Relaxed point defects in CoSi (P213)

Each is one defect in a periodic cell, named by the atoms that it adds and removes. Nearby atoms may have rearranged, and its site needn't be the most stable one. Unless it was free, the lattice is the bulk crystal's, which may come from another functional.

Sb in place of one Co atom (Co35SbSi36), relaxed in r2SCAN:
72
Lattice="0 -4.383 -8.7661 -8.7661 0 4.383 -4.383 8.7661 0" pbc="T T T"
Co -3.758 0.591 -8.109
Co -5.031 2.906 -7.255
Si -1.762 -3.663 -7.19
Co -2.838 -0.659 -5.957
Si -3.752 -2.876 -5.869
Co -7.219 -0.64 -5.946
Si -8.083 1.506 -5.908
Si -3.725 1.506 -5.897
Co -7.268 3.705 -5.899
Si -5.044 -0.669 -5.097
Co -10.285 1.493 -5.057
Si -5.078 3.705 -5.074
Co -6.009 -2.837 -4.954
Co -1.566 -2.839 -5.026
Co -5.924 1.548 -5.042
Si -9.466 3.681 -5.045
Co -8.078 5.025 -3.757
Sb -8.096 -3.717 -3.704
Si -2.874 -1.492 -3.721
Si -7.12 -1.242 -3.712
Co -8.139 0.689 -3.745
Co -3.74 0.655 -3.75
Si -11.575 2.617 -3.652
Si -7.248 2.87 -3.7
Si -2.885 2.864 -3.708
Co -3.736 4.992 -3.69
Co -0.63 -1.578 -2.878
Si -10.251 0.629 -2.878
Si -5.867 0.734 -2.851
Si -1.511 0.678 -2.91
Si -5.889 5.05 -2.873
Co -9.341 -1.634 -2.839
Co -5.006 -1.508 -2.849
Co -9.408 2.823 -2.832
Co -5.027 2.844 -2.845
Si -10.009 5.062 -2.736
Co -2.869 -0.626 -1.574
Co -7.228 3.743 -1.559
Co -11.604 3.809 -1.625
Co -7.225 -0.62 -1.521
Si -8.086 1.52 -1.511
Si -3.7 1.519 -1.514
Co -2.829 3.706 -1.541
Si -8.048 5.922 -1.487
Si -3.707 5.856 -1.494
Si -12.476 6.031 -1.232
Si -5.18 7.966 -0.802
Si -9.484 -0.66 -0.689
Si -5.076 -0.681 -0.685
Co -10.341 1.554 -0.672
Si -9.448 3.683 -0.668
Si -5.069 3.681 -0.697
Co -1.475 1.502 -0.646
Co -5.935 1.553 -0.647
Co -10.28 5.928 -0.621
Co -5.942 5.889 -0.631
Co -8.11 0.633 0.606
Co -3.785 0.654 0.627
Si -7.249 2.908 0.642
Co -8.12 5.035 0.646
Si -2.882 2.854 0.657
Si -11.602 7.277 0.736
Si -7.282 7.262 0.68
Si -5.904 0.666 1.514
Co -9.443 2.858 1.498
Si -10.27 5.06 1.513
Si -5.892 5.065 1.515
Co -5.04 2.814 1.554
Co -9.428 7.229 1.558
Si -8.044 1.577 2.629
Co -11.643 8.122 2.924
Si -9.434 3.678 3.684

Sb in place of one Si atom (Co36SbSi35), relaxed in r2SCAN:
72
Lattice="0 -4.383 -8.7661 -8.7661 0 4.383 -4.383 8.7661 0" pbc="T T T"
Co -3.74 0.643 -8.124
Si -1.493 -3.692 -7.249
Co -5.01 2.831 -7.208
Si -3.69 -2.861 -5.876
Co -7.217 -0.636 -5.939
Co -2.829 -0.629 -5.927
Si -8.077 1.502 -5.885
Si -3.696 1.505 -5.884
Co -7.207 3.749 -5.919
Si -5.067 -0.675 -5.08
Si -9.456 3.698 -5.055
Si -5.067 3.696 -5.065
Co -5.941 -2.832 -5.023
Co -1.547 -2.834 -5.019
Co -10.324 1.549 -5.017
Co -5.934 1.559 -5.043
Co -8.137 0.649 -3.755
Co -8.12 5.014 -3.753
Co -8.126 -3.749 -3.745
Si -7.28 -1.511 -3.721
Si -2.868 -1.503 -3.708
Co -3.749 0.644 -3.733
Si -11.642 2.871 -3.698
Si -7.264 2.875 -3.704
Si -2.876 2.878 -3.702
Co -3.754 5.008 -3.733
Co -5.023 -1.597 -2.917
Si -10.274 0.686 -2.875
Si -5.933 0.711 -2.937
Si -1.491 0.692 -2.883
Si -10.281 5.043 -2.89
Si -5.889 5.059 -2.879
Co -0.653 -1.561 -2.824
Co -9.412 -1.549 -2.839
Co -9.411 2.829 -2.835
Co -5.025 2.828 -2.829
Co -7.301 -0.64 -1.597
Co -2.767 -0.637 -1.572
Co -11.608 3.73 -1.554
Co -7.21 3.728 -1.559
Co -2.824 3.752 -1.55
Si -8.095 1.514 -1.507
Si -3.64 1.563 -1.517
Si -8.056 5.831 -1.55
Si -12.488 5.871 -1.511
Si -3.701 5.886 -1.499
Si -9.464 -0.685 -0.68
Sb -5.069 -0.686 -0.686
Si -9.449 3.683 -0.687
Si -5.061 3.714 -0.687
Si -5.052 8.077 -0.678
Co -10.317 1.55 -0.635
Co -5.957 1.616 -0.637
Co -1.533 1.559 -0.636
Co -10.364 5.847 -0.641
Co -5.936 5.935 -0.641
Co -8.117 0.635 0.64
Co -8.126 5.033 0.633
Co -3.684 0.701 0.698
Si -7.267 2.891 0.691
Si -2.862 2.895 0.693
Si -11.703 7.215 0.71
Si -7.202 7.249 0.741
Si -10.271 5.058 1.515
Si -5.884 5.066 1.503
Si -5.902 0.741 1.561
Co -9.402 2.834 1.55
Co -5.016 2.851 1.558
Co -9.407 7.192 1.614
Co -11.597 8.121 2.83
Si -8.086 1.505 2.877
Si -9.45 3.701 3.696
